Relaxed structures from a DFT study of these cases:
- tetrakis(dimethylamido)zirconium adsorbed on amorphous Si3N4 with 4.3 NH2 and 4.3 NH per nm²
- the reaction N-H* + Zr(NMe2)4 → N-Zr(NMe2)3* + HNMe2 (Zr(NMe2)4 = tetrakis(dimethylamido)zirconium) on amorphous Si3N4 with 4.3 NH2 and 4.3 NH per nm²
- the reaction Zr(NMe2)4 → ZrC8H24N4* (in which the surface's N-Si bond parts; Zr(NMe2)4 = tetrakis(dimethylamido)zirconium) on amorphous Si3N4 with 4.3 NH2 and 4.3 NH per nm²

They can include metastable forms and reference structures, such as a clean host or a free molecule. Learned potentials proposed many of the starting structures, and made any amorphous part.

A slab (C8H52N50Si31Zr), relaxed in r2SCAN+rVV10 with the first 39 atoms held:
142
Lattice="10.7284 0 0 0.5929 10.8538 0 0 0 32.5" pbc="T T F"
H 2.188 4.547 6
H 5.754 2.33 6.18
H 10.494 4.26 6.169
H 3.997 7.335 6.398
H 6.981 8.052 6.418
H 3.483 2.948 6.589
H 6.258 10.457 6.727
H 5.228 4.858 6.786
Si 1.007 4.578 6.898
H 1.956 8.568 7.009
H 10.335 1.802 7.178
N 3.734 6.919 7.282
Si 5.192 1.868 7.478
N 3.711 2.662 7.536
N 8.811 6.255 7.483
H 2.967 10.382 7.474
N 5.474 0.144 7.553
H 8.732 0.884 7.606
H 11.187 8.916 7.608
N 0.959 6.191 7.706
Si 7.428 7.49 7.714
N 8.138 0.096 7.828
Si 4.791 5.75 7.882
Si 2.231 7.385 7.867
N 10.335 8.554 8.019
N 1.193 3.546 8.276
Si 10.277 6.88 8.401
N 3.258 10.443 8.433
Si 10.619 2.415 8.501
N 6.178 6.616 8.522
Si 6.696 0.455 8.708
N 6.376 2.136 8.84
Si 2.89 3.427 8.774
Si 9.291 9.658 8.783
Si 8.696 4.95 8.914
N 7.897 8.588 8.904
N 9.094 3.269 8.985
N 3.942 4.813 9.137
N 2.371 7.853 9.543
Si 2.202 0.773 9.622
N 0.476 1.073 9.57
Si 3.512 9.251 9.625
Si 7.555 2.981 9.769
N 9.801 5.96 9.777
N 7.285 4.706 9.942
N 3.051 2.23 10.016
N 5.033 8.663 10.034
Si 6.715 8.981 10.105
Si 6.46 6.22 10.214
N 7.002 10.671 10.286
N 9.553 10.424 10.417
N 3.315 10.515 10.823
Si 10.493 0.107 10.946
Si 3.955 5.044 10.851
Si 1.968 7.024 11.112
N 8.098 2.138 11.172
N 5.046 6.255 11.214
N 7.073 7.63 11.168
Si 7.676 0.4 11.328
N 2.338 5.292 11.317
Si 10.027 5.654 11.421
H 5.585 3.604 11.605
Si 4.737 7.91 11.618
Si 3.62 2.369 11.677
N 4.59 3.738 11.733
N 10.557 4.019 11.688
N 0.857 9.519 11.74
N 0.381 6.926 11.813
Si 9.535 2.642 12.124
N 3.059 7.948 12.136
N 10.538 1.238 12.277
Si 4.19 10.584 12.314
Si 1.424 4.19 12.368
N 4.53 1.132 12.456
N 8.691 5.835 12.462
N 2.193 2.653 12.615
Si 10.628 8.373 12.631
Si 7.855 7.293 12.668
N 5.173 9.205 12.725
H 6.148 9.507 12.777
N 7.228 0.219 12.94
Si 2.093 9.225 12.907
H 8.379 5.021 12.977
N 9.005 8.496 13.011
H 8.645 9.449 13.2
Si 1.259 1.327 13.291
N 2.811 10.705 13.363
Si 5.943 1.102 13.498
N 8.961 3.109 13.694
H 5.441 3.417 13.666
H 7.073 3.171 13.813
N 1.207 4.777 13.995
N 6.77 7.05 13.986
H 5.922 7.6 14.022
N 0.959 8.581 14.007
N 6.144 2.787 14.056
H 0.892 5.737 14.061
H 9.625 3.72 14.159
H 8.773 2.331 14.316
H 2.022 4.662 14.585
H 1.13 7.902 14.731
N 0.944 1.726 14.929
H 7.23 7.13 14.884
H 3.672 1.529 15.101
H 0.636 2.671 15.113
H 3.868 5.291 15.084
H 7.645 9.922 15.084
N 5.549 0.525 15.185
H 5.617 5.255 15.18
H 4.135 10.647 15.263
H 6.031 9.282 15.445
H 0.411 1.057 15.468
C 4.126 0.657 15.579
H 7.753 5.052 15.636
C 6.725 10.106 15.634
C 4.713 5.2 15.787
H 9.427 4.653 16.026
Zr 6.075 2.519 16.403
C 8.392 4.602 16.399
H 4.695 6.096 16.428
N 4.652 3.985 16.569
H 4.021 0.772 16.66
N 7.989 3.238 16.673
H 2.544 3.895 16.733
H 6.952 10.137 16.701
H 9.938 2.513 17.043
H 8.35 5.231 17.303
C 3.446 3.913 17.365
C 8.951 2.568 17.524
H 8.63 1.547 17.749
H 3.437 3.006 17.972
H 3.356 4.779 18.038
H 5.471 10.411 18.091
N 5.747 1.474 18.177
H 9.091 3.095 18.481
C 5.233 0.288 18.816
H 6.474 3.385 18.766
C 6.106 2.448 19.204
H 6.589 10.65 19.439
H 4.389 0.528 19.482
H 5.239 2.709 19.828
H 6.899 2.07 19.866

A slab (C8H52N50Si31Zr), relaxed in r2SCAN+rVV10 with the first 39 atoms held:
142
Lattice="10.7284 0 0 0.5929 10.8538 0 0 0 32.5" pbc="T T F"
H 2.188 4.547 6
H 5.754 2.33 6.18
H 10.494 4.26 6.169
H 3.997 7.335 6.398
H 6.981 8.052 6.418
H 3.483 2.948 6.589
H 6.258 10.457 6.727
H 5.228 4.858 6.786
Si 1.007 4.578 6.898
H 1.956 8.568 7.009
H 10.335 1.802 7.178
N 3.734 6.919 7.282
Si 5.192 1.868 7.478
N 3.711 2.662 7.536
N 8.811 6.255 7.483
H 2.967 10.382 7.474
N 5.474 0.144 7.553
H 8.732 0.884 7.606
H 11.187 8.916 7.608
N 0.959 6.191 7.706
Si 7.428 7.49 7.714
N 8.138 0.096 7.828
Si 4.791 5.75 7.882
Si 2.231 7.385 7.867
N 10.335 8.554 8.019
N 1.193 3.546 8.276
Si 10.277 6.88 8.401
N 3.258 10.443 8.433
Si 10.619 2.415 8.501
N 6.178 6.616 8.522
Si 6.696 0.455 8.708
N 6.376 2.136 8.84
Si 2.89 3.427 8.774
Si 9.291 9.658 8.783
Si 8.696 4.95 8.914
N 7.897 8.588 8.904
N 9.094 3.269 8.985
N 3.942 4.813 9.137
N 2.371 7.853 9.543
Si 2.255 0.794 9.613
N 0.532 1.135 9.558
Si 3.482 9.258 9.632
Si 7.494 3.034 9.843
N 9.793 5.981 9.787
N 7.277 4.751 9.898
N 3.058 2.267 10.009
N 4.98 8.632 9.983
Si 6.626 8.932 10.01
Si 6.406 6.203 10.215
N 7.1 10.534 10.347
N 9.647 10.506 10.308
Si 3.918 5.075 10.828
N 3.411 10.557 10.8
Si 10.517 0.271 10.893
Si 2.008 7.063 11.116
N 6.94 7.64 11.145
N 4.997 6.27 11.222
N 2.304 5.331 11.302
Si 10.052 5.762 11.441
N 7.784 2.477 11.464
Si 8.428 10.298 11.501
Si 3.635 2.437 11.64
N 4.623 3.775 11.617
Si 4.799 7.942 11.629
N 0.957 9.693 11.634
N 10.521 4.12 11.775
N 0.419 7.051 11.77
N 3.086 8.012 12.137
N 4.734 1.25 12.226
N 10.452 1.362 12.261
Si 9.432 2.793 12.259
N 8.967 8.818 12.331
Si 4.352 10.701 12.26
Si 1.426 4.234 12.394
Si 10.642 8.564 12.411
Si 6.445 1.746 12.529
H 5.083 4.002 12.494
N 8.761 6.044 12.524
N 2.2 2.679 12.62
Si 7.887 7.487 12.57
N 5.238 9.286 12.677
Si 2.164 9.353 12.829
N 7.281 0.285 12.872
H 6.192 9.565 12.887
H 8.457 5.259 13.089
Si 1.236 1.348 13.243
N 2.928 10.829 13.288
H 7.783 0.148 13.748
N 6.221 2.836 13.821
N 9.065 3.291 13.879
N 0.88 8.772 13.902
N 1.275 4.818 14.015
N 6.937 7.362 13.982
H 6.96 3.444 14.138
H 0.838 5.722 14.139
H 9.834 3.805 14.302
H 6.236 8.03 14.261
H 5.527 2.635 14.524
H 8.691 2.618 14.535
H 1.066 7.944 14.464
H 2.101 4.769 14.597
H 7.365 6.93 14.787
N 0.68 1.379 14.897
H 9.675 7.353 14.984
H 10.626 2 15.057
H 3.998 8.706 15.094
H 3.632 0.418 15.505
H 1.423 1.629 15.541
H 8.438 9.088 15.508
H 7.378 10.491 15.489
H 7.663 1.837 15.94
H 10.314 5.986 15.917
N 8.818 0.05 15.973
C 9.927 7.017 15.995
H 2.723 7.866 16.006
C 3.429 8.702 16.042
C 8.244 10.039 16.006
Zr 0.626 9.924 16.228
N 2.745 9.958 16.273
C 3.123 0.151 16.449
C 8.449 1.33 16.531
H 9.309 2.001 16.621
H 8.976 6.942 16.556
N 10.867 7.901 16.633
H 4.154 8.479 16.844
H 2.667 1.056 16.865
H 7.89 9.818 17.031
H 4.505 10.713 17.161
H 8.027 1.241 17.546
H 1.014 6.324 17.74
C 0.565 7.319 17.895
N 0.662 10.481 18.244
H 1.308 7.95 18.383
H 9.298 10.272 18.418
H 10.453 7.184 18.594
H 2.728 10.523 18.634
C 10.172 10.475 19.033
C 1.78 10.583 19.159
H 9.418 0.576 19.557
H 1.157 0.672 19.728
H 10.218 9.696 19.809
H 1.757 9.774 19.908

A slab (C8H52N50Si31Zr), relaxed in r2SCAN+rVV10 with the first 39 atoms held:
142
Lattice="10.7284 0 0 0.5929 10.8538 0 0 0 32.5" pbc="T T F"
H 2.188 4.547 6
H 5.754 2.33 6.18
H 10.494 4.26 6.169
H 3.997 7.335 6.398
H 6.981 8.052 6.418
H 3.483 2.948 6.589
H 6.258 10.457 6.727
H 5.228 4.858 6.786
Si 1.007 4.578 6.898
H 1.956 8.568 7.009
H 10.335 1.802 7.178
N 3.734 6.919 7.282
Si 5.192 1.868 7.478
N 3.711 2.662 7.536
N 8.811 6.255 7.483
H 2.967 10.382 7.474
N 5.474 0.144 7.553
H 8.732 0.884 7.606
H 11.187 8.916 7.608
N 0.959 6.191 7.706
Si 7.428 7.49 7.714
N 8.138 0.096 7.828
Si 4.791 5.75 7.882
Si 2.231 7.385 7.867
N 10.335 8.554 8.019
N 1.193 3.546 8.276
Si 10.277 6.88 8.401
N 3.258 10.443 8.433
Si 10.619 2.415 8.501
N 6.178 6.616 8.522
Si 6.696 0.455 8.708
N 6.376 2.136 8.84
Si 2.89 3.427 8.774
Si 9.291 9.658 8.783
Si 8.696 4.95 8.914
N 7.897 8.588 8.904
N 9.094 3.269 8.985
N 3.942 4.813 9.137
N 2.371 7.853 9.543
Si 2.211 0.777 9.618
N 0.487 1.086 9.579
Si 3.506 9.248 9.628
Si 7.55 2.99 9.761
N 9.803 5.957 9.777
N 7.285 4.709 9.947
N 3.06 2.232 10.019
N 5.031 8.672 10.03
Si 6.712 8.973 10.106
Si 6.454 6.225 10.222
N 7.01 10.671 10.292
N 9.576 10.446 10.389
N 3.323 10.525 10.819
Si 10.513 0.108 10.945
Si 3.939 5.047 10.852
Si 1.956 7.043 11.126
N 8.072 2.143 11.176
N 5.033 6.25 11.204
N 7.031 7.642 11.186
Si 7.718 0.407 11.26
N 2.326 5.302 11.315
Si 10.025 5.679 11.437
H 5.57 3.597 11.558
Si 4.758 7.904 11.619
Si 3.609 2.376 11.684
N 4.584 3.739 11.739
N 10.551 4.023 11.689
N 0.86 9.528 11.731
N 11.104 6.955 11.821
Si 9.528 2.665 12.123
N 3.067 7.964 12.137
N 10.502 1.24 12.29
Si 4.179 10.577 12.313
Si 1.429 4.215 12.38
N 4.532 1.13 12.477
N 8.688 5.86 12.476
N 2.18 2.648 12.616
Si 10.553 8.419 12.644
Si 7.902 7.37 12.687
N 5.179 9.216 12.722
H 6.157 9.493 12.739
H 8.201 5.035 12.793
N 7.259 0.263 12.923
Si 2.073 9.223 12.912
N 8.962 8.606 12.977
Si 1.234 1.331 13.266
H 8.202 10.193 13.28
N 2.806 10.718 13.36
Si 5.908 1.119 13.521
H 5.503 3.425 13.615
N 8.907 3.103 13.689
H 7.141 3.114 13.834
N 6.172 2.774 14.037
N 1.377 4.899 13.965
H 0.94 5.807 14.041
N 6.763 7.052 13.968
N 0.932 8.609 14.01
H 9.477 3.818 14.124
H 5.955 7.654 14.061
H 8.874 2.324 14.336
H 1.028 4.269 14.677
H 1.089 7.926 14.733
N 0.758 1.812 14.863
H 3.584 5.27 14.943
H 7.218 7.004 14.872
H 5.35 5.212 14.99
H 7.253 9.421 15.128
N 5.663 0.463 15.204
H 3.555 0.617 15.216
H 4.739 9.82 15.171
H 0.161 1.134 15.324
H 1.547 1.989 15.475
H 7.558 5.031 15.465
H 8.303 10.797 15.454
C 4.45 5.152 15.606
C 4.925 10.81 15.595
C 7.314 10.381 15.651
H 9.221 4.721 15.971
N 4.376 3.897 16.343
C 8.171 4.688 16.301
H 4.475 6.012 16.295
Zr 5.914 2.554 16.374
H 2.282 3.977 16.57
N 7.786 3.355 16.714
H 7.219 10.21 16.722
H 4.849 10.763 16.679
H 8.077 5.415 17.125
H 9.735 2.71 17.192
C 3.191 3.838 17.172
C 8.741 2.803 17.655
H 3.122 2.875 17.686
H 3.188 4.632 17.936
H 8.427 1.812 17.991
N 5.62 1.507 18.147
H 5.973 10.268 18.237
H 8.857 3.442 18.544
H 5.821 3.586 18.586
C 5.459 0.282 18.889
C 5.688 2.618 19.094
H 4.551 0.306 19.512
H 6.306 0.109 19.57
H 4.765 2.705 19.683
H 6.533 2.51 19.789

A slab (C8H52N50Si31Zr), relaxed in r2SCAN+rVV10 with the first 39 atoms held:
142
Lattice="10.7284 0 0 0.5929 10.8538 0 0 0 32.5" pbc="T T F"
H 2.188 4.547 6
H 5.754 2.33 6.18
H 10.494 4.26 6.169
H 3.997 7.335 6.398
H 6.981 8.052 6.418
H 3.483 2.948 6.589
H 6.258 10.457 6.727
H 5.228 4.858 6.786
Si 1.007 4.578 6.898
H 1.956 8.568 7.009
H 10.335 1.802 7.178
N 3.734 6.919 7.282
Si 5.192 1.868 7.478
N 3.711 2.662 7.536
N 8.811 6.255 7.483
H 2.967 10.382 7.474
N 5.474 0.144 7.553
H 8.732 0.884 7.606
H 11.187 8.916 7.608
N 0.959 6.191 7.706
Si 7.428 7.49 7.714
N 8.138 0.096 7.828
Si 4.791 5.75 7.882
Si 2.231 7.385 7.867
N 10.335 8.554 8.019
N 1.193 3.546 8.276
Si 10.277 6.88 8.401
N 3.258 10.443 8.433
Si 10.619 2.415 8.501
N 6.178 6.616 8.522
Si 6.696 0.455 8.708
N 6.376 2.136 8.84
Si 2.89 3.427 8.774
Si 9.291 9.658 8.783
Si 8.696 4.95 8.914
N 7.897 8.588 8.904
N 9.094 3.269 8.985
N 3.942 4.813 9.137
N 2.371 7.853 9.543
Si 2.25 0.795 9.613
N 0.529 1.14 9.572
Si 3.474 9.262 9.637
Si 7.493 3.033 9.847
N 9.796 5.971 9.787
N 7.276 4.749 9.896
N 3.072 2.26 9.993
N 4.975 8.64 9.988
Si 6.623 8.932 10.006
Si 6.41 6.203 10.218
N 7.104 10.533 10.34
N 9.654 10.502 10.314
Si 3.921 5.08 10.824
N 3.387 10.56 10.81
Si 10.519 0.271 10.915
Si 2.006 7.063 11.109
N 6.946 7.644 11.142
N 5 6.274 11.226
N 2.304 5.337 11.281
Si 10.05 5.744 11.445
N 7.774 2.465 11.47
Si 8.428 10.29 11.494
Si 3.64 2.44 11.619
N 4.641 3.774 11.603
Si 4.788 7.946 11.629
N 0.944 9.693 11.673
N 10.529 4.112 11.809
N 0.414 7.039 11.755
N 3.081 8.014 12.134
N 4.711 1.244 12.225
N 10.452 1.356 12.29
Si 9.424 2.79 12.283
N 8.967 8.818 12.344
Si 4.317 10.701 12.277
Si 1.457 4.262 12.408
Si 10.638 8.54 12.412
Si 6.42 1.741 12.525
H 5.046 4.034 12.495
N 8.74 6.028 12.506
N 2.214 2.692 12.578
Si 7.889 7.481 12.568
N 5.22 9.289 12.686
H 6.181 9.585 12.837
N 7.242 0.269 12.855
Si 2.152 9.334 12.86
H 8.529 5.269 13.15
Si 1.251 1.409 13.245
N 2.894 10.824 13.323
H 7.608 0.047 13.768
N 6.217 2.756 13.879
N 9.002 3.263 13.898
N 0.896 8.641 13.911
N 1.558 4.908 13.996
N 6.952 7.402 13.988
H 6.833 3.514 14.121
H 1.115 7.693 14.225
H 1.049 5.728 14.3
H 6.247 8.072 14.251
H 8.485 2.576 14.436
H 5.365 2.723 14.414
H 9.859 3.438 14.42
H 1.513 4.213 14.729
N 0.809 1.853 14.85
H 7.314 6.906 14.786
H 4.338 7.499 14.837
H 9.449 9.87 15.069
H 9.411 7.647 15.214
H 0.262 1.129 15.329
H 9.484 5.883 15.31
H 4.808 10.048 15.273
H 1.637 1.986 15.424
H 8.671 0.729 15.492
H 3.095 6.766 15.828
C 3.851 7.559 15.819
C 9.668 6.814 15.874
C 9.467 10.577 15.904
N 3.244 8.855 16.049
C 4.212 9.913 16.187
N 11.04 6.915 16.314
H 3.118 0.01 16.391
Zr 1.236 8.811 16.475
H 4.603 7.315 16.589
H 8.62 10.341 16.571
N 10.742 10.534 16.584
H 0.513 4.84 16.68
H 8.95 6.826 16.715
H 4.912 9.714 17.016
C 0.65 5.811 17.186
H 10.066 1.678 17.292
H 1.69 5.875 17.515
C 10.18 0.647 17.665
H 10.747 5.785 18.089
H 0.398 0.585 18.206
H 9.368 0.48 18.389
N 1.565 8.695 18.513
H 3.648 8.63 18.654
H 10.202 8.659 18.752
C 2.77 8.585 19.297
C 11.118 8.61 19.354
H 2.806 7.637 19.859
H 11.089 7.668 19.924
H 2.85 9.393 20.043
H 11.073 9.432 20.085

A slab (C8H52N50Si31Zr), relaxed in r2SCAN+rVV10 with the first 39 atoms held:
142
Lattice="10.7284 0 0 0.5929 10.8538 0 0 0 32.5" pbc="T T F"
H 2.188 4.547 6
H 5.754 2.33 6.18
H 10.494 4.26 6.169
H 3.997 7.335 6.398
H 6.981 8.052 6.418
H 3.483 2.948 6.589
H 6.258 10.457 6.727
H 5.228 4.858 6.786
Si 1.007 4.578 6.898
H 1.956 8.568 7.009
H 10.335 1.802 7.178
N 3.734 6.919 7.282
Si 5.192 1.868 7.478
N 3.711 2.662 7.536
N 8.811 6.255 7.483
H 2.967 10.382 7.474
N 5.474 0.144 7.553
H 8.732 0.884 7.606
H 11.187 8.916 7.608
N 0.959 6.191 7.706
Si 7.428 7.49 7.714
N 8.138 0.096 7.828
Si 4.791 5.75 7.882
Si 2.231 7.385 7.867
N 10.335 8.554 8.019
N 1.193 3.546 8.276
Si 10.277 6.88 8.401
N 3.258 10.443 8.433
Si 10.619 2.415 8.501
N 6.178 6.616 8.522
Si 6.696 0.455 8.708
N 6.376 2.136 8.84
Si 2.89 3.427 8.774
Si 9.291 9.658 8.783
Si 8.696 4.95 8.914
N 7.897 8.588 8.904
N 9.094 3.269 8.985
N 3.942 4.813 9.137
N 2.371 7.853 9.543
Si 2.254 0.798 9.606
N 0.535 1.131 9.565
Si 3.476 9.265 9.638
Si 7.49 3.036 9.837
N 9.79 5.986 9.787
N 7.278 4.752 9.901
N 3.06 2.275 10.008
N 4.973 8.631 9.995
Si 6.623 8.925 10.012
Si 6.402 6.204 10.214
N 7.115 10.531 10.338
N 9.69 10.466 10.316
Si 3.905 5.088 10.826
N 3.413 10.57 10.786
Si 10.565 0.222 10.927
Si 2.002 7.104 11.135
N 6.956 7.627 11.134
N 4.996 6.272 11.225
N 2.297 5.351 11.319
Si 10.053 5.78 11.439
N 7.768 2.475 11.459
Si 8.442 10.292 11.485
Si 3.632 2.444 11.634
N 4.622 3.785 11.619
Si 4.763 7.942 11.641
N 10.504 4.128 11.76
N 0.41 7.076 11.767
N 1.03 9.719 11.782
N 4.722 1.251 12.216
N 10.441 1.384 12.239
Si 9.415 2.798 12.237
N 3.079 7.992 12.186
Si 4.317 10.704 12.244
N 8.956 8.825 12.319
Si 1.404 4.24 12.374
Si 10.646 8.605 12.388
Si 6.427 1.737 12.514
H 5.052 4.056 12.494
N 8.783 6.056 12.548
N 2.197 2.704 12.612
Si 7.898 7.491 12.554
N 5.222 9.295 12.669
H 6.181 9.586 12.843
N 7.27 0.28 12.85
H 8.461 5.254 13.079
Si 1.228 1.358 13.182
Si 2.279 9.241 13.233
N 2.334 0.04 13.283
H 7.717 0.109 13.741
N 6.247 2.736 13.895
N 9.036 3.289 13.862
N 1.186 4.774 14.016
N 6.943 7.359 13.97
N 0.676 8.724 13.975
H 6.824 3.54 14.078
H 0.683 5.645 14.13
H 6.23 8.022 14.226
H 9.822 3.742 14.322
H 5.366 2.741 14.384
H 8.546 2.665 14.488
H 0.763 7.85 14.489
H 2.014 4.791 14.597
N 0.642 1.328 14.842
H 7.359 6.929 14.783
H 4.033 7.077 14.784
H 10.502 1.837 14.963
H 2.294 6.892 14.971
N 2.974 8.905 14.987
H 5.082 9.134 15.233
C 3.148 7.485 15.296
H 8.486 9.057 15.339
H 4.155 10.628 15.259
H 1.311 1.705 15.505
H 9.676 7.298 15.586
C 4.138 9.583 15.559
H 7.509 10.49 15.635
Zr 0.765 9.883 16.02
C 8.347 9.892 16.026
N 9.555 10.685 16.143
H 7.911 1.666 16.279
H 10.676 6.048 16.348
H 3.274 7.33 16.373
C 10.186 7.023 16.514
H 4.101 9.519 16.653
H 2.853 1.08 16.773
C 8.665 1.073 16.825
N 11.141 8.032 16.915
H 9.562 1.686 16.951
H 8.016 9.488 16.998
H 9.41 6.859 17.278
N 1.175 0.059 17.513
C 2.283 0.959 17.695
H 8.247 0.902 17.831
H 1.613 6.61 17.914
H 1.941 1.954 18.025
C 1.134 7.586 18.09
H 1.921 8.294 18.359
H 2.988 0.599 18.461
H 10.845 10.16 18.6
C 0.998 10.797 18.743
H 0.469 7.465 18.959
H 10.775 0.925 19.087
H 1.591 10.354 19.557

A slab (C8H52N50Si31Zr), relaxed in r2SCAN+rVV10 with the first 39 atoms held:
142
Lattice="10.7284 0 0 0.5929 10.8538 0 0 0 32.5" pbc="T T F"
H 2.188 4.547 6
H 5.754 2.33 6.18
H 10.494 4.26 6.169
H 3.997 7.335 6.398
H 6.981 8.052 6.418
H 3.483 2.948 6.589
H 6.258 10.457 6.727
H 5.228 4.858 6.786
Si 1.007 4.578 6.898
H 1.956 8.568 7.009
H 10.335 1.802 7.178
N 3.734 6.919 7.282
Si 5.192 1.868 7.478
N 3.711 2.662 7.536
N 8.811 6.255 7.483
H 2.967 10.382 7.474
N 5.474 0.144 7.553
H 8.732 0.884 7.606
H 11.187 8.916 7.608
N 0.959 6.191 7.706
Si 7.428 7.49 7.714
N 8.138 0.096 7.828
Si 4.791 5.75 7.882
Si 2.231 7.385 7.867
N 10.335 8.554 8.019
N 1.193 3.546 8.276
Si 10.277 6.88 8.401
N 3.258 10.443 8.433
Si 10.619 2.415 8.501
N 6.178 6.616 8.522
Si 6.696 0.455 8.708
N 6.376 2.136 8.84
Si 2.89 3.427 8.774
Si 9.291 9.658 8.783
Si 8.696 4.95 8.914
N 7.897 8.588 8.904
N 9.094 3.269 8.985
N 3.942 4.813 9.137
N 2.371 7.853 9.543
Si 2.26 0.795 9.616
N 0.539 1.138 9.563
Si 3.485 9.26 9.63
Si 7.496 3.029 9.838
N 9.804 5.96 9.786
N 7.273 4.739 9.89
N 3.075 2.262 9.999
N 4.978 8.627 10.004
Si 6.638 8.916 10.037
Si 6.424 6.199 10.215
N 7.1 10.53 10.343
N 9.643 10.523 10.315
Si 3.917 5.099 10.823
N 3.424 10.559 10.808
Si 10.523 0.269 10.899
Si 1.962 7.068 11.103
N 7.039 7.587 11.089
N 5.013 6.283 11.249
N 2.291 5.346 11.269
Si 10.038 5.74 11.447
N 7.788 2.459 11.46
Si 8.423 10.339 11.509
Si 3.652 2.449 11.623
N 4.632 3.793 11.597
Si 4.703 7.943 11.619
N 0.961 9.682 11.613
N 10.529 4.109 11.822
N 11.108 7.053 11.763
N 3.033 7.993 12.143
N 4.74 1.269 12.24
N 10.48 1.355 12.273
Si 9.433 2.775 12.276
Si 4.379 10.704 12.26
Si 1.462 4.261 12.395
Si 10.633 8.575 12.425
N 8.956 8.863 12.371
Si 6.449 1.775 12.543
H 5.084 4.031 12.472
N 8.722 6.017 12.501
Si 7.915 7.505 12.535
N 2.224 2.697 12.587
N 5.262 9.276 12.594
Si 2.144 9.366 12.835
N 7.385 0.39 12.899
Si 1.269 1.398 13.228
H 8.594 5.331 13.237
N 2.944 10.831 13.316
H 5.741 9.103 13.473
H 7.82 10.656 13.706
N 6.196 2.851 13.848
N 9.004 3.207 13.908
N 0.861 8.814 13.88
N 1.577 4.976 13.957
N 7.031 7.621 14.015
H 1.219 5.913 14.074
H 6.892 3.5 14.178
H 6.468 6.812 14.258
H 8.552 2.457 14.42
H 5.344 2.823 14.383
H 9.85 3.437 14.422
H 0.973 8.14 14.624
H 1.343 4.388 14.745
H 4.511 5.509 14.748
N 0.789 1.824 14.839
H 7.641 7.804 14.816
H 4.86 0.309 15.015
H 4.177 7.217 15.048
H 10.738 1.273 15.182
H 1.548 1.728 15.504
C 4.31 6.249 15.541
H 9.729 6.802 15.485
H 6.414 0.1 15.844
H 3.484 9.844 15.824
C 5.331 0.118 15.991
H 3.344 5.958 15.982
H 8.508 5.751 16.207
H 9.696 9.291 16.177
C 9.146 6.616 16.404
H 5.843 4.239 16.492
N 5.37 6.302 16.525
H 5.102 0.986 16.632
N 5.467 9.737 16.575
N 8.348 7.76 16.779
C 4.029 9.709 16.769
C 9.152 8.932 17.066
C 5.543 5.032 17.195
H 9.865 6.342 17.193
Zr 6.334 7.995 17.213
H 3.713 8.745 17.196
H 8.518 9.758 17.418
H 3.692 10.492 17.467
H 4.619 4.696 17.692
H 9.893 8.74 17.857
H 6.322 5.096 17.962
N 6.258 7.98 19.277
H 7.757 6.513 19.407
H 4.794 9.464 19.526
C 7.086 7.085 20.055
C 5.403 8.782 20.123
H 6.487 6.367 20.636
H 4.722 8.16 20.725
H 7.718 7.634 20.771
H 5.988 9.393 20.828

A slab (H28N46Si31), relaxed in r2SCAN+rVV10 with the first 39 atoms held:
105
Lattice="10.7284 0 0 0.5929 10.8538 0 0 0 32.5" pbc="T T F"
H 2.188 4.547 6
H 5.754 2.33 6.18
H 10.494 4.26 6.169
H 3.997 7.335 6.398
H 6.981 8.052 6.418
H 3.483 2.948 6.589
H 6.258 10.457 6.727
H 5.228 4.858 6.786
Si 1.007 4.578 6.898
H 1.956 8.568 7.009
H 10.335 1.802 7.178
N 3.734 6.919 7.282
Si 5.192 1.868 7.478
N 3.711 2.662 7.536
N 8.811 6.255 7.483
H 2.967 10.382 7.474
N 5.474 0.144 7.553
H 8.732 0.884 7.606
H 11.187 8.916 7.608
N 0.959 6.191 7.706
Si 7.428 7.49 7.714
N 8.138 0.096 7.828
Si 4.791 5.75 7.882
Si 2.231 7.385 7.867
N 10.335 8.554 8.019
N 1.193 3.546 8.276
Si 10.277 6.88 8.401
N 3.258 10.443 8.433
Si 10.619 2.415 8.501
N 6.178 6.616 8.522
Si 6.696 0.455 8.708
N 6.376 2.136 8.84
Si 2.89 3.427 8.774
Si 9.291 9.658 8.783
Si 8.696 4.95 8.914
N 7.897 8.588 8.904
N 9.094 3.269 8.985
N 3.942 4.813 9.137
N 2.371 7.853 9.543
Si 2.255 0.797 9.613
N 0.534 1.14 9.564
Si 3.474 9.262 9.638
Si 7.493 3.032 9.844
N 9.792 5.975 9.787
N 7.276 4.749 9.898
N 3.067 2.266 10.004
N 4.975 8.639 9.99
Si 6.623 8.93 10.008
Si 6.406 6.202 10.218
N 7.102 10.532 10.341
N 9.65 10.517 10.304
Si 3.916 5.081 10.822
N 3.4 10.564 10.809
Si 10.524 0.264 10.9
Si 2.002 7.071 11.111
N 6.939 7.639 11.146
N 4.996 6.272 11.227
N 2.301 5.338 11.278
Si 10.052 5.751 11.444
N 7.775 2.459 11.465
Si 8.434 10.294 11.487
Si 3.637 2.44 11.633
N 4.631 3.778 11.611
Si 4.783 7.946 11.63
N 0.96 9.676 11.617
N 10.528 4.109 11.786
N 0.415 7.041 11.76
N 3.079 8.016 12.143
N 4.721 1.248 12.234
N 10.454 1.353 12.274
Si 9.429 2.788 12.268
N 8.966 8.818 12.314
Si 4.331 10.7 12.277
Si 1.443 4.256 12.395
Si 10.641 8.552 12.412
Si 6.432 1.741 12.529
H 5.067 4.039 12.487
N 8.751 6.035 12.515
N 2.21 2.693 12.607
Si 7.896 7.486 12.562
N 5.227 9.284 12.692
H 6.191 9.573 12.828
N 7.275 0.281 12.858
Si 2.137 9.354 12.85
H 8.519 5.27 13.143
Si 1.24 1.39 13.246
N 2.915 10.829 13.324
H 8.159 10.834 13.774
N 6.238 2.757 13.885
N 9.024 3.287 13.88
N 0.847 8.793 13.875
N 1.394 4.95 13.974
H 1.442 5.956 14.037
N 6.978 7.41 14.001
H 6.865 3.512 14.112
H 6.236 8.048 14.241
H 5.375 2.753 14.402
H 9.861 3.613 14.358
H 8.571 2.602 14.471
H 0.932 8.131 14.632
H 1.968 4.515 14.68
N 0.731 1.762 14.848
H 7.413 7.005 14.815
H 10.626 1.268 15.137
H 1.446 1.603 15.546
